Relaxed point defects in PbCa3O4 (I4/mmm)

Each is one defect in a periodic cell, named by the atoms that it adds and removes. Nearby atoms may have rearranged, and its site needn't be the most stable one. Unless it was free, the lattice is the bulk crystal's, which may come from another functional.

One O vacancy (Ca24O31Pb8, charge +2), relaxed in r2SCAN:
63
Lattice="-9.8413 0 0 0 -9.8413 0 -4.9207 -4.9207 9.8316" pbc="T T T"
O -7.434 -0.039 0
O -7.449 -7.375 2.258
O -2.388 -7.369 2.257
O -7.378 -2.455 2.327
O -2.46 -2.45 2.327
O -9.839 -9.852 2.522
Ca -7.378 -9.832 2.465
Ca -2.459 -9.831 2.461
Ca -4.918 -7.377 2.492
O -9.838 -4.902 2.529
Ca -7.379 -4.916 2.461
Ca -2.457 -4.915 2.464
Ca -9.838 -2.458 2.452
Ca -4.919 -2.457 2.469
O -4.919 -9.823 2.587
Ca -9.84 -7.377 2.627
O -4.919 -4.934 2.588
Ca -9.841 -9.854 4.913
O -7.379 -9.837 4.912
Ca -4.918 -9.824 4.913
O -2.459 -9.837 4.91
O -9.841 -7.38 4.924
O -4.92 -7.38 4.93
Ca -9.84 -4.903 4.913
O -7.38 -4.917 4.91
Ca -4.92 -4.934 4.913
O -2.459 -4.917 4.911
O -9.841 -2.457 4.891
Pb -7.389 -2.458 4.871
O -4.92 -2.457 4.897
Pb -2.45 -2.456 4.869
Pb -12.311 -7.378 4.956
Pb -7.371 -7.377 4.954
Ca -4.92 -12.297 7.194
O -9.842 -9.851 7.238
O -9.843 -4.899 7.236
Ca -9.842 -12.298 7.329
O -4.922 -9.823 7.304
O -4.922 -4.931 7.296
Ca -12.301 -9.848 7.36
Ca -7.381 -9.845 7.358
Ca -9.842 -7.377 7.352
Ca -4.922 -7.376 7.37
Ca -12.302 -4.922 7.359
Ca -7.381 -4.921 7.358
O -12.301 -7.386 7.498
O -7.383 -7.381 7.498
O -12.372 -12.31 7.568
O -7.31 -12.302 7.567
Pb -14.755 -14.661 9.828
Ca -12.136 -12.294 9.828
O -9.842 -12.304 9.826
Ca -7.548 -12.302 9.829
Pb -4.926 -9.938 9.83
O -12.36 -9.817 9.825
Pb -9.835 -9.792 9.829
O -7.311 -9.793 9.823
Ca -12.301 -7.383 9.829
O -9.841 -7.384 9.827
Ca -7.378 -7.373 9.829
O -4.919 -7.378 9.827
Pb -9.847 -4.967 9.826
O -7.306 -4.937 9.828

One O vacancy (Ca24O31Pb8, charge +1, atomic moments summing to 0.5 μB), relaxed in r2SCAN:
63
Lattice="-9.8413 0 0 0 -9.8413 0 -4.9207 -4.9207 9.8316" pbc="T T T"
O -7.416 -7.374 2.284
O -2.426 -7.373 2.282
O -7.381 -2.454 2.32
O -2.459 -2.453 2.32
Ca -9.841 -2.46 2.432
Ca -7.382 -9.83 2.457
Ca -2.454 -9.829 2.456
Ca -4.92 -7.379 2.483
Ca -7.384 -4.92 2.456
Ca -2.456 -4.92 2.456
Ca -4.919 -2.459 2.459
O -9.839 -9.836 2.567
O -4.918 -9.832 2.59
Ca -9.843 -7.38 2.603
O -9.84 -4.924 2.569
O -4.918 -4.929 2.591
Ca -9.84 -9.85 4.914
O -7.38 -9.838 4.912
Ca -4.919 -9.825 4.908
O -2.459 -9.838 4.912
Pb -12.311 -7.378 4.948
O -9.838 -7.379 4.926
Pb -7.37 -7.378 4.947
O -4.918 -7.377 4.924
Ca -9.84 -4.905 4.913
O -7.38 -4.917 4.912
Ca -4.92 -4.929 4.909
O -2.459 -4.917 4.912
O -9.842 -2.457 4.9
Pb -7.39 -2.458 4.875
O -4.921 -2.456 4.897
Pb -2.449 -2.458 4.874
Ca -4.918 -12.299 7.221
O -9.841 -9.847 7.232
O -9.841 -4.908 7.231
Ca -9.841 -12.301 7.341
O -4.92 -9.842 7.255
O -4.92 -4.913 7.252
Ca -12.305 -9.845 7.369
Ca -7.377 -9.844 7.368
Ca -9.841 -7.379 7.365
Ca -4.919 -7.378 7.394
Ca -12.303 -4.912 7.369
Ca -7.375 -4.912 7.369
O -12.336 -12.301 7.541
O -7.344 -12.3 7.539
O -12.301 -7.379 7.504
O -7.38 -7.379 7.503
Pb -14.757 -14.643 9.827
Ca -12.163 -12.301 9.827
O -9.84 -12.302 9.828
Ca -7.517 -12.298 9.826
Pb -4.923 -9.95 9.826
O -12.331 -9.834 9.828
Pb -9.841 -9.798 9.826
O -7.36 -9.83 9.826
Ca -12.323 -7.381 9.828
O -9.84 -7.381 9.828
Ca -7.357 -7.376 9.827
O -4.919 -7.387 9.829
Pb -9.838 -4.958 9.826
O -12.314 -4.926 9.83
O -7.344 -4.922 9.829

One Ca vacancy (Ca23O32Pb8, charge -2), loosely relaxed in r2SCAN:
63
Lattice="-9.8413 0 0 0 -9.8413 0 -4.9207 -4.9207 9.8316" pbc="T T T"
Pb -4.918 -9.816 0.036
Ca -7.435 -7.38 0.004
Ca -2.395 -7.381 0.006
Pb -4.922 -4.946 0.038
Ca -7.403 -2.46 0.005
O -4.92 -2.463 0.03
Ca -2.435 -2.462 0.003
Pb -9.839 -9.766 0.109
Pb -9.84 -4.997 0.107
O -7.198 -7.38 2.283
O -2.644 -7.382 2.286
O -7.361 -2.459 2.304
O -2.474 -2.459 2.304
Ca -7.442 -9.784 2.456
Ca -2.398 -9.784 2.453
Ca -4.922 -7.375 2.454
Ca -7.438 -4.989 2.457
Ca -2.395 -4.987 2.456
Ca -9.837 -2.454 2.455
Ca -4.917 -2.453 2.452
O -9.841 -10.019 2.625
O -4.919 -9.852 2.602
O -4.914 -4.897 2.605
O -9.835 -4.732 2.621
Pb -12.223 -7.38 4.802
Pb -7.454 -7.383 4.799
O -12.291 -9.84 4.911
Ca -9.838 -9.783 4.906
O -7.384 -9.843 4.917
Ca -4.918 -9.818 4.903
O -4.923 -7.38 4.93
Ca -9.841 -4.981 4.9
O -12.292 -4.932 4.912
O -7.386 -4.935 4.913
Ca -4.921 -4.945 4.905
Pb -12.276 -2.459 4.871
Pb -7.405 -2.459 4.871
O -4.923 -2.457 4.875
O -9.845 -12.298 4.964
O -9.845 -7.38 5.179
O -4.917 -9.832 7.217
O -4.917 -4.931 7.218
Ca -4.919 -12.304 7.295
O -9.839 -9.857 7.256
O -9.838 -4.91 7.251
Ca -9.839 -12.307 7.369
Ca -12.305 -9.831 7.373
Ca -7.37 -9.83 7.372
Ca -9.842 -7.386 7.442
Ca -4.922 -7.384 7.371
Ca -12.305 -4.925 7.37
Ca -7.371 -4.922 7.37
O -12.286 -12.298 7.484
O -7.392 -12.296 7.487
O -12.311 -7.378 7.523
O -7.372 -7.375 7.52
O -4.918 -12.306 9.558
O -12.303 -14.752 9.828
O -7.368 -14.754 9.827
O -9.838 -12.305 9.774
O -12.306 -9.846 9.827
O -7.371 -9.847 9.828
O -4.921 -7.386 9.811

One Pb vacancy (Ca24O32Pb7, charge -2), loosely relaxed in r2SCAN:
63
Lattice="-9.8413 0 0 0 -9.8413 0 -4.9207 -4.9207 9.8316" pbc="T T T"
Ca -2.372 -2.373 -0.001
O -7.391 -7.389 2.309
O -2.45 -7.39 2.308
O -7.392 -2.449 2.308
O -2.451 -2.449 2.313
Ca -7.467 -9.841 2.37
Ca -2.374 -9.84 2.374
Ca -9.841 -7.462 2.371
Ca -4.919 -7.401 2.424
Ca -7.404 -4.923 2.424
Ca -2.435 -4.924 2.423
Ca -9.84 -2.369 2.374
Ca -4.92 -2.431 2.422
O -4.92 -9.837 2.596
O -9.84 -4.917 2.595
O -4.919 -4.917 2.568
O -9.841 -9.838 2.692
Ca -9.84 -9.84 4.948
Ca -4.919 -9.838 4.912
Pb -7.379 -7.381 4.913
O -4.916 -7.38 4.869
Pb -2.458 -7.379 4.907
Ca -9.837 -4.918 4.912
O -7.382 -4.92 4.869
Ca -4.917 -4.915 4.877
O -2.453 -4.919 4.867
Pb -7.379 -2.458 4.911
O -4.916 -2.452 4.864
Pb -2.459 -2.458 4.911
O -9.838 -12.304 4.951
O -12.305 -9.84 4.953
O -7.377 -9.841 4.953
O -9.838 -7.375 4.953
O -4.919 -4.922 7.132
O -4.92 -9.84 7.227
O -9.843 -4.921 7.227
O -9.843 -9.842 7.257
Ca -4.919 -12.391 7.445
Ca -9.837 -12.329 7.396
Ca -12.325 -9.832 7.397
Ca -7.354 -9.832 7.397
Ca -9.836 -7.36 7.397
Ca -4.917 -7.3 7.447
Ca -12.385 -4.912 7.444
Ca -7.293 -4.911 7.447
O -12.308 -12.304 7.512
O -7.368 -12.304 7.513
O -12.308 -7.363 7.508
O -7.368 -7.364 7.516
Ca -12.385 -12.387 9.827
Ca -7.293 -12.385 9.827
O -9.837 -12.306 9.826
O -4.916 -12.298 9.823
O -12.298 -9.833 9.827
Pb -9.837 -9.839 9.828
O -7.373 -9.841 9.827
Pb -4.918 -9.839 9.825
O -9.847 -7.382 9.826
O -4.921 -7.381 9.827
Ca -12.384 -7.294 9.823
O -12.296 -4.916 9.823
Pb -9.839 -4.92 9.826
O -7.381 -4.92 9.828

One interstitial O atom (Ca24O33Pb8, charge -2), relaxed in r2SCAN:
65
Lattice="-9.8413 0 0 0 -9.8413 0 -4.9207 -4.9207 9.8316" pbc="T T T"
Pb -9.846 -9.85 0.043
Ca -2.45 -2.455 0.134
Pb -4.799 -4.798 0.19
O -3.604 -3.603 1.594
O -2.434 -7.353 2.22
O -7.357 -2.433 2.22
O -7.421 -7.42 2.27
Ca -7.358 -9.806 2.439
Ca -9.807 -7.367 2.438
Ca -4.952 -7.428 2.43
Ca -7.415 -4.953 2.43
O -1.952 -1.951 2.45
Ca -2.439 -9.693 2.457
Ca -2.385 -5.042 2.539
Ca -9.698 -2.447 2.456
Ca -5.048 -2.391 2.54
O -9.685 -9.695 2.605
O -4.907 -9.826 2.685
O -9.815 -4.917 2.684
O -5.245 -5.257 2.793
Pb -2.41 -2.416 4.708
Ca -9.837 -9.84 4.878
O -7.358 -9.828 4.901
O -9.829 -7.36 4.9
Pb -7.363 -7.366 4.886
Ca -4.944 -4.945 4.946
O -9.875 -12.303 4.97
O -4.984 -12.314 4.964
O -12.3 -9.884 4.97
Ca -4.912 -9.852 4.972
O -4.908 -7.446 5.026
Pb -2.49 -7.401 4.962
O -12.311 -4.993 4.965
Ca -9.85 -4.915 4.971
O -7.443 -4.907 5.024
Pb -7.396 -2.491 4.963
O -9.841 -9.841 7.141
O -4.911 -9.867 7.286
Ca -7.425 -9.837 7.318
Ca -9.83 -7.424 7.316
O -9.866 -4.911 7.286
O -4.928 -4.928 7.274
O -7.381 -12.363 7.4
Ca -9.872 -12.259 7.403
Ca -4.885 -12.313 7.369
Ca -12.26 -9.88 7.403
O -12.357 -7.389 7.399
Ca -4.951 -7.396 7.403
Ca -7.395 -4.959 7.402
Ca -12.314 -4.894 7.369
O -12.296 -12.304 7.508
O -7.378 -7.386 7.491
O -7.397 -10.042 9.534
O -10.037 -7.396 9.53
Ca -7.412 -12.327 9.747
Ca -12.322 -7.416 9.746
O -9.843 -12.439 9.805
Ca -12.274 -12.278 9.805
O -4.907 -12.344 9.778
Pb -4.982 -9.865 9.811
O -12.44 -9.847 9.805
O -4.9 -7.422 9.785
Pb -9.862 -4.984 9.81
O -12.342 -4.911 9.777
O -7.421 -4.905 9.784

One interstitial O atom (Ca24O33Pb8, charge -1, atomic moments summing to 0.9 μB), loosely relaxed in r2SCAN:
65
Lattice="-9.8413 0 0 0 -9.8413 0 -4.9207 -4.9207 9.8316" pbc="T T T"
O -7.245 -4.901 -0.001
Pb -0.009 -0.012 0.019
Ca -2.459 -2.461 0.092
Pb -4.855 -4.861 0.17
O -3.644 -3.643 1.499
O -7.442 -7.444 2.29
O -2.441 -7.373 2.257
O -7.369 -2.443 2.257
Ca -7.388 -9.828 2.456
Ca -2.44 -9.748 2.463
Ca -9.825 -7.389 2.454
Ca -4.955 -7.437 2.459
Ca -7.432 -4.958 2.459
Ca -2.387 -5.034 2.51
Ca -9.742 -2.441 2.462
Ca -5.031 -2.388 2.513
O -2.057 -2.061 2.452
O -4.925 -9.849 2.639
O -9.742 -9.746 2.603
O -9.845 -4.928 2.636
O -5.252 -5.259 2.714
Pb -2.426 -2.43 4.764
Ca -9.833 -9.836 4.906
O -7.366 -9.819 4.922
O -9.817 -7.367 4.921
Pb -7.372 -7.376 4.9
Ca -4.953 -4.957 4.908
O -2.477 -5.006 4.935
Ca -9.857 -4.92 4.95
O -4.997 -2.481 4.937
O -9.893 -12.295 4.968
Pb -7.398 -12.324 4.972
O -12.293 -9.901 4.968
Ca -4.916 -9.859 4.951
Pb -12.321 -7.404 4.972
O -4.899 -7.448 4.995
O -7.444 -4.903 4.995
O -9.831 -9.837 7.202
Ca -4.892 -12.333 7.349
O -4.898 -9.873 7.276
Ca -7.402 -9.839 7.343
Ca -9.837 -7.408 7.342
Ca -12.328 -4.894 7.348
O -9.869 -4.904 7.277
O -4.931 -4.936 7.256
O -7.387 -12.353 7.432
Ca -9.866 -12.258 7.384
Ca -12.251 -9.868 7.384
O -12.35 -7.39 7.432
Ca -4.949 -7.399 7.381
Ca -7.394 -4.95 7.381
O -12.294 -12.296 7.539
O -7.385 -7.387 7.498
O -7.19 -10.027 9.589
O -10.025 -7.189 9.588
O -4.911 -12.371 9.787
Ca -12.287 -12.291 9.828
Ca -7.377 -12.327 9.779
O -9.819 -12.168 9.829
Pb -4.923 -9.879 9.766
O -4.92 -7.461 9.791
Ca -12.325 -7.381 9.779
O -12.373 -4.918 9.787
Pb -9.874 -4.922 9.769
O -7.464 -4.924 9.79

One interstitial Ca atom (Ca25O32Pb8, charge +2), relaxed in r2SCAN:
65
Lattice="-9.8413 0 0 0 -9.8413 0 -4.9207 -4.9207 9.8316" pbc="T T T"
O -2.396 -4.918 0.009
Pb -0.012 -4.89 0.025
O -4.915 -2.399 0.005
Pb -4.887 -0.017 0.026
Ca -3.749 -3.75 1.241
O -2.36 -2.361 2.194
O -7.377 -7.38 2.251
O -2.455 -7.424 2.288
O -7.421 -2.457 2.288
Ca -7.433 -9.78 2.466
Ca -2.447 -9.821 2.466
Ca -9.776 -7.437 2.465
Ca -4.935 -7.363 2.485
Ca -7.36 -4.939 2.485
Ca -9.817 -2.45 2.466
O -9.837 -9.842 2.627
O -5.003 -9.78 2.687
O -9.775 -5.008 2.687
O -4.892 -4.896 2.69
Ca -2.182 -5.239 2.769
Ca -5.236 -2.184 2.77
O -2.506 -9.983 4.911
Ca -9.862 -9.864 4.912
Pb -7.374 -7.376 4.933
O -4.887 -7.35 4.947
O -7.348 -4.883 4.947
O -9.978 -2.51 4.91
Pb -2.501 -2.504 4.88
Pb -7.474 -12.278 5.013
O -5.065 -12.228 5.018
O -7.413 -9.81 4.976
Ca -4.971 -9.766 4.985
Pb -12.276 -7.478 5.014
O -9.814 -7.416 4.976
O -12.225 -5.07 5.018
Ca -9.764 -4.974 4.985
Ca -4.912 -4.915 4.968
O -9.947 -9.951 7.199
Ca -9.896 -12.426 7.279
Ca -12.421 -9.899 7.279
O -4.962 -9.816 7.301
Ca -4.865 -7.35 7.345
O -9.812 -4.965 7.302
Ca -7.345 -4.868 7.345
O -4.908 -4.912 7.282
O -12.334 -12.337 7.421
Ca -4.951 -12.287 7.374
Ca -7.367 -9.821 7.401
Ca -9.819 -7.371 7.4
Ca -12.282 -4.954 7.375
O -7.421 -12.278 7.475
O -12.275 -7.425 7.476
O -7.361 -7.365 7.453
Pb -10.134 -10.137 9.415
O -9.942 -12.32 9.69
O -12.316 -9.945 9.692
Ca -7.082 -7.086 9.663
Pb -14.669 -14.672 9.821
O -7.193 -14.676 9.754
Ca -12.372 -12.375 9.783
Ca -7.375 -12.278 9.809
O -4.957 -12.138 9.803
Ca -12.273 -7.378 9.81
O -14.673 -7.198 9.755
O -12.133 -4.96 9.803

One interstitial Ca atom (Ca25O32Pb8, charge +1, atomic moments summing to 0.6 μB), loosely relaxed in r2SCAN:
65
Lattice="-9.8413 0 0 0 -9.8413 0 -4.9207 -4.9207 9.8316" pbc="T T T"
Ca -2.469 -7.35 0.003
Pb -0.052 -4.884 0.024
Ca -7.346 -2.473 0.003
Pb -4.879 -0.057 0.022
O -4.879 -7.557 0.087
O -7.551 -4.885 0.086
Ca -3.887 -3.89 1.121
O -2.464 -2.461 2.181
O -7.376 -7.379 2.278
O -2.402 -7.379 2.339
O -7.375 -2.405 2.339
Ca -7.398 -9.784 2.458
Ca -2.451 -9.818 2.458
Ca -9.779 -7.4 2.457
Ca -4.913 -7.347 2.471
Ca -7.345 -4.919 2.471
Ca -9.813 -2.451 2.457
O -9.844 -9.846 2.582
O -4.937 -9.784 2.679
O -9.783 -4.938 2.678
O -4.897 -4.9 2.744
Ca -2.199 -5.141 2.769
Ca -5.135 -2.199 2.768
O -2.483 -9.973 4.917
Ca -9.835 -9.837 4.873
O -7.361 -9.819 4.886
O -9.815 -7.363 4.886
Pb -7.363 -7.366 4.933
O -9.971 -2.486 4.915
Pb -2.499 -2.502 4.909
Pb -7.456 -12.268 4.999
O -5.057 -12.224 5.019
Ca -4.962 -9.755 4.978
Pb -12.266 -7.458 5
O -4.887 -7.349 4.967
O -12.222 -5.06 5.02
Ca -9.752 -4.965 4.977
O -7.346 -4.89 4.968
Ca -4.918 -4.921 4.987
O -9.719 -9.723 7.066
Ca -9.871 -12.431 7.271
Ca -12.425 -9.874 7.275
O -4.931 -9.818 7.282
O -9.817 -4.936 7.281
O -4.913 -4.915 7.285
O -12.376 -12.378 7.39
Ca -4.959 -12.289 7.386
Ca -7.391 -9.807 7.383
Ca -9.806 -7.397 7.383
Ca -4.874 -7.35 7.366
Ca -12.283 -4.961 7.386
Ca -7.345 -4.875 7.366
O -7.424 -12.298 7.491
O -12.297 -7.427 7.491
O -7.323 -7.325 7.472
Pb -10.295 -10.299 9.279
Ca -7.12 -7.122 9.696
Pb -14.678 -14.683 9.829
O -7.219 -14.693 9.803
Ca -12.371 -12.374 9.798
O -4.922 -12.171 9.814
O -7.408 -9.887 9.754
O -9.887 -7.416 9.752
O -14.693 -7.229 9.803
O -12.161 -4.925 9.814

One interstitial Pb atom (Ca24O32Pb9, charge +2), loosely relaxed in r2SCAN:
65
Lattice="-9.8413 0 0 0 -9.8413 0 -4.9207 -4.9207 9.8316" pbc="T T T"
Pb -0.016 -4.891 0.023
Pb -4.888 -0.026 0.022
Pb -3.76 -3.699 1.432
O -2.132 -2.146 2.081
O -7.426 -7.423 2.208
O -2.454 -7.45 2.229
O -7.453 -2.454 2.222
Ca -7.458 -9.75 2.442
Ca -9.756 -7.462 2.448
Ca -2.435 -9.781 2.455
Ca -4.963 -7.417 2.487
Ca -7.406 -4.967 2.486
Ca -9.773 -2.442 2.456
O -9.795 -9.804 2.659
O -5.018 -9.781 2.728
O -9.777 -5.028 2.718
O -5.148 -5.166 2.769
Ca -2.123 -5.363 2.851
Ca -5.398 -2.109 2.909
Pb -2.488 -2.49 4.84
O -2.494 -9.927 4.948
Ca -9.844 -9.848 4.924
Pb -7.351 -7.36 4.915
O -7.394 -9.771 4.986
Ca -4.954 -9.753 5.024
Pb -12.269 -7.49 5.042
O -9.748 -7.402 4.975
O -4.812 -7.401 5.014
O -12.259 -4.996 5.048
Ca -9.758 -4.962 5.012
Ca -4.935 -4.942 4.984
O -7.398 -4.831 5.012
O -9.921 -2.499 4.951
Pb -7.498 -12.279 5.065
O -4.987 -12.264 5.075
O -9.916 -9.918 7.22
Ca -9.907 -12.408 7.295
Ca -12.405 -9.909 7.292
O -4.952 -9.825 7.338
Ca -4.854 -7.355 7.345
O -9.826 -4.95 7.331
Ca -7.357 -4.869 7.347
O -4.911 -4.913 7.316
O -12.323 -12.33 7.376
O -7.433 -12.265 7.439
Ca -4.933 -12.293 7.379
Ca -7.373 -9.8 7.377
O -12.259 -7.436 7.429
Ca -9.796 -7.373 7.359
O -7.344 -7.358 7.39
Ca -12.292 -4.944 7.37
Pb -10.138 -10.148 9.438
Ca -7.043 -7.063 9.612
O -7.287 -14.643 9.693
O -9.926 -12.347 9.687
O -12.345 -9.931 9.688
O -9.785 -7.365 9.717
O -14.63 -7.299 9.692
Pb -14.689 -14.694 9.825
Ca -12.373 -12.378 9.766
Ca -7.377 -12.283 9.786
O -4.943 -12.22 9.778
O -7.379 -9.766 9.78
Ca -12.272 -7.38 9.778
O -12.212 -4.942 9.771

One interstitial Pb atom (Ca24O32Pb9, charge +1, atomic moments summing to 0.7 μB), loosely relaxed in r2SCAN:
65
Lattice="-9.8413 0 0 0 -9.8413 0 -4.9207 -4.9207 9.8316" pbc="T T T"
Pb -9.787 -9.798 0.006
O -4.886 -7.57 0.038
O -7.527 -4.9 0.029
Pb -0.034 -4.902 0.012
Pb -4.891 -0.08 0.026
Pb -4.109 -3.992 1.182
O -7.413 -7.414 2.259
O -2.386 -7.335 2.299
O -7.329 -2.39 2.295
O -2.163 -2.212 2.268
Ca -7.405 -9.763 2.462
Ca -2.407 -9.775 2.465
Ca -9.769 -7.409 2.462
Ca -4.925 -7.396 2.475
Ca -7.395 -4.937 2.479
Ca -9.744 -2.419 2.468
O -9.771 -9.783 2.604
O -4.928 -9.733 2.721
O -9.749 -4.937 2.697
O -5.176 -5.188 2.85
Ca -2.115 -5.123 2.753
Ca -5.178 -2.071 2.883
Pb -2.469 -2.474 4.802
O -2.479 -9.971 4.924
Ca -9.82 -9.823 4.877
O -7.345 -9.763 4.913
O -9.758 -7.355 4.886
Pb -7.336 -7.34 4.913
O -9.981 -2.49 4.929
Pb -7.458 -12.275 5.041
Ca -4.959 -9.719 5.014
Pb -12.277 -7.438 4.988
O -4.838 -7.38 5.043
O -12.219 -5.058 5.007
Ca -9.738 -4.965 4.99
Ca -4.922 -4.928 5.011
O -7.381 -4.836 5.042
O -5.076 -12.23 5.074
O -9.719 -9.724 7.066
Ca -9.877 -12.463 7.248
Ca -12.443 -9.867 7.238
O -4.927 -9.828 7.314
Ca -9.803 -7.379 7.314
O -9.826 -4.93 7.305
O -4.902 -4.906 7.313
O -12.328 -12.339 7.43
Ca -4.931 -12.301 7.395
Ca -7.381 -9.788 7.364
O -12.316 -7.423 7.443
Ca -4.887 -7.347 7.389
Ca -12.291 -4.948 7.374
Ca -7.346 -4.901 7.394
O -7.425 -12.296 7.473
O -7.317 -7.33 7.472
Pb -10.307 -10.351 9.197
O -9.941 -7.42 9.573
O -7.411 -9.858 9.725
O -7.291 -14.693 9.79
Ca -12.386 -12.402 9.802
Ca -7.382 -12.282 9.818
O -4.915 -12.262 9.802
Ca -12.283 -7.386 9.797
O -14.686 -7.34 9.787
Ca -7.129 -7.164 9.759
O -12.216 -4.919 9.792

O in place of one Ca atom (Ca23O33Pb8, charge -2), loosely relaxed in r2SCAN:
64
Lattice="-9.8413 0 0 0 -9.8413 0 -4.9207 -4.9207 9.8316" pbc="T T T"
Pb -4.921 -9.837 0.041
Ca -7.418 -2.485 0.008
O -4.921 -2.499 0.046
Ca -2.426 -2.483 0.011
Pb -9.844 -9.74 0.099
Pb -4.922 -4.984 0.065
O -7.152 -7.431 2.237
O -2.682 -7.436 2.239
O -7.376 -2.416 2.295
O -2.465 -2.407 2.298
Ca -7.42 -9.778 2.45
Ca -7.521 -5.086 2.439
Ca -2.346 -5.094 2.44
Ca -9.84 -2.326 2.419
Ca -2.423 -9.783 2.45
Ca -4.918 -7.42 2.47
Ca -4.915 -2.49 2.453
O -9.839 -9.965 2.634
O -4.924 -9.886 2.623
O -4.897 -4.947 2.598
O -9.866 -4.452 2.696
O -9.802 -5.929 2.766
Pb -12.192 -7.43 4.801
Pb -7.49 -7.422 4.793
Pb -12.258 -2.505 4.838
Pb -7.415 -2.5 4.839
O -12.308 -9.919 4.937
O -7.376 -9.901 4.937
Ca -9.838 -9.802 4.923
Ca -4.919 -9.847 4.913
O -4.927 -7.417 4.949
Ca -9.845 -5.057 4.947
O -12.282 -5.017 4.91
O -7.401 -4.995 4.905
Ca -4.919 -4.991 4.884
O -4.904 -2.48 4.869
O -9.827 -12.254 4.965
O -9.845 -7.457 5.281
Ca -4.92 -12.353 7.243
O -4.921 -4.942 7.205
O -9.844 -9.889 7.279
O -4.924 -9.853 7.286
O -9.843 -4.933 7.273
Ca -9.84 -12.325 7.356
Ca -12.279 -9.875 7.359
Ca -7.411 -9.872 7.358
Ca -4.922 -7.371 7.362
Ca -12.309 -4.965 7.364
Ca -7.376 -4.962 7.363
O -12.284 -12.337 7.458
O -7.396 -12.336 7.458
O -12.313 -7.418 7.515
Ca -9.842 -7.417 7.497
O -7.371 -7.416 7.517
O -4.922 -12.26 9.485
O -9.838 -12.341 9.744
Ca -12.354 -12.336 9.809
Ca -7.331 -12.336 9.809
Pb -4.924 -9.959 9.764
O -12.326 -9.886 9.805
O -7.383 -9.886 9.805
O -4.921 -7.307 9.786
O -12.31 -4.941 9.798
O -7.377 -4.942 9.795

O in place of one Ca atom (Ca23O33Pb8, charge -3, atomic moments summing to 0.9 μB), loosely relaxed in r2SCAN:
64
Lattice="-9.8413 0 0 0 -9.8413 0 -4.9207 -4.9207 9.8316" pbc="T T T"
Pb -9.853 -9.765 0.036
Pb -4.939 -9.825 0.031
O -4.967 -2.44 0.022
Ca -2.405 -2.493 0.053
Pb -9.87 -5.088 0.534
O -6.992 -7.741 2.135
O -2.669 -7.392 2.226
O -7.4 -2.488 2.252
O -2.649 -2.226 2.303
Ca -7.425 -9.892 2.419
Ca -2.397 -9.748 2.447
Ca -2.676 -5.057 2.449
Ca -7.242 -4.856 2.393
Ca -4.937 -2.415 2.444
Ca -9.826 -2.317 2.413
Ca -4.887 -7.461 2.484
O -4.908 -9.903 2.611
O -9.851 -9.951 2.676
O -4.98 -4.92 2.677
O -10.536 -4.302 2.653
O -8.89 -6.088 3.032
Pb -7.72 -7.291 4.402
Ca -9.891 -4.998 4.711
Pb -2.433 -2.502 4.743
O -12.309 -9.951 4.938
Ca -9.84 -9.833 4.945
O -7.406 -9.832 4.899
Ca -4.952 -9.811 4.892
Pb -12.237 -7.425 4.866
O -4.857 -7.414 4.927
O -4.824 -2.483 4.887
O -9.721 -12.281 4.972
Pb -7.394 -12.313 4.958
O -2.547 -5.074 4.964
Ca -4.945 -5.009 4.969
O -7.297 -4.867 5.036
O -9.854 -7.515 5.281
O -4.935 -9.861 7.175
O -9.862 -4.939 7.24
Ca -9.871 -12.358 7.334
Ca -4.899 -12.289 7.287
O -9.851 -9.899 7.322
Ca -12.312 -4.957 7.344
O -4.93 -4.968 7.285
O -7.395 -12.312 7.403
Ca -12.366 -9.894 7.368
Ca -7.324 -9.797 7.364
Ca -4.967 -7.449 7.383
Ca -7.401 -5.013 7.364
O -12.303 -12.337 7.46
O -12.332 -7.435 7.453
Ca -9.808 -7.379 7.476
O -7.382 -7.411 7.612
O -4.954 -12.396 9.524
O -9.822 -12.283 9.68
Pb -9.824 -9.904 9.749
O -12.327 -4.989 9.734
Ca -12.374 -12.324 9.825
Ca -7.342 -12.32 9.777
O -12.162 -9.866 9.77
O -7.218 -9.895 9.811
O -4.914 -7.527 9.813
Ca -12.354 -7.419 9.769
O -7.385 -4.901 9.786

O in place of one Pb atom (Ca24O33Pb7, charge -2), loosely relaxed in r2SCAN:
64
Lattice="-9.8413 0 0 0 -9.8413 0 -4.9207 -4.9207 9.8316" pbc="T T T"
Pb -5.111 -9.813 0.002
O -2.751 -9.716 -0.001
Ca -2.379 -7.354 0
O -0.001 -7.394 0
O -7.378 -4.942 -0.001
Pb -4.935 -4.908 0.001
O -2.466 -4.929 0.002
O -9.747 -2.611 0.002
Ca -2.392 -2.446 0.002
O -4.939 -2.341 0.001
O -1.325 -0.427 0.008
Ca -2.284 -9.852 2.319
O -7.385 -7.385 2.314
O -2.436 -7.396 2.305
O -7.38 -2.462 2.32
O -2.458 -2.459 2.311
Ca -9.828 -2.368 2.339
Ca -7.465 -9.844 2.424
Ca -9.827 -7.47 2.382
Ca -4.916 -7.412 2.426
Ca -7.397 -4.924 2.447
Ca -2.425 -4.92 2.447
Ca -4.92 -2.42 2.436
O -4.983 -9.849 2.592
O -9.829 -4.924 2.61
O -4.914 -4.931 2.562
O -9.799 -9.839 2.743
O -12.293 -9.847 4.927
Ca -4.908 -9.837 4.905
Pb -12.294 -7.39 4.903
Pb -7.368 -7.378 4.931
O -4.905 -7.385 4.861
Ca -9.829 -4.919 4.927
O -7.371 -4.925 4.906
Ca -4.908 -4.923 4.858
O -2.448 -4.925 4.863
Pb -12.286 -2.454 4.901
Pb -7.373 -2.471 4.928
O -4.904 -2.451 4.87
O -9.825 -12.309 4.97
Ca -9.83 -9.847 4.975
O -7.372 -9.845 4.97
O -9.825 -7.374 4.963
O -4.876 -4.914 7.09
O -4.909 -9.838 7.221
O -9.902 -4.925 7.241
O -9.837 -9.849 7.271
Ca -4.905 -12.386 7.446
Ca -9.833 -12.331 7.405
Ca -12.316 -9.848 7.382
Ca -7.345 -9.843 7.387
Ca -9.837 -7.34 7.398
Ca -12.383 -4.926 7.404
O -12.302 -12.31 7.515
O -7.352 -12.322 7.525
O -12.3 -7.389 7.509
O -7.376 -7.386 7.525
Ca -4.906 -7.286 7.491
Ca -7.203 -4.937 7.511
Ca -12.41 -12.368 9.83
O -9.853 -12.192 9.83
Pb -14.737 -9.869 9.83
Ca -12.36 -7.34 9.83
O -12.301 -4.942 9.829
